Relaxed structures from a DFT study of gaseous TaF2(OH); name: difluoro(hydroxo)tantalum

They can include metastable forms and fragments. An ion may have rearranged or come apart. Learned potentials proposed many of the starting structures.

The neutral form of TaF2(OH) (2 F, 1 H, 1 O and 1 Ta atoms, singlet), relaxed in ωB97X-D3(BJ):
5
pbc="F F F"
Ta -0.523 -0.084 0.161
F -1.07 -1.782 0.669
F -1.732 1.322 0.206
O 1.213 0.196 -0.382
H 2.113 0.348 -0.655

The cation of TaF2(OH) (2 F, 1 H, 1 O and 1 Ta atoms, charge +1, doublet), relaxed in ωB97X-D3(BJ):
5
pbc="F F F"
Ta -0.098 -0.548 -0.061
F -1.639 -1.249 0.61
F 1.142 -1.585 -0.903
O 0.214 1.219 0.126
H 0.382 2.164 0.229

The anion of TaF2(OH) (2 F, 1 H, 1 O and 1 Ta atoms, charge -1, doublet), relaxed in ωB97X-D3(BJ):
5
pbc="F F F"
Ta -0.606 -0.068 0.238
F -0.694 -1.81 1.032
F -1.477 1.62 -0.023
O 1.009 -0.035 -0.875
H 1.768 0.294 -0.372
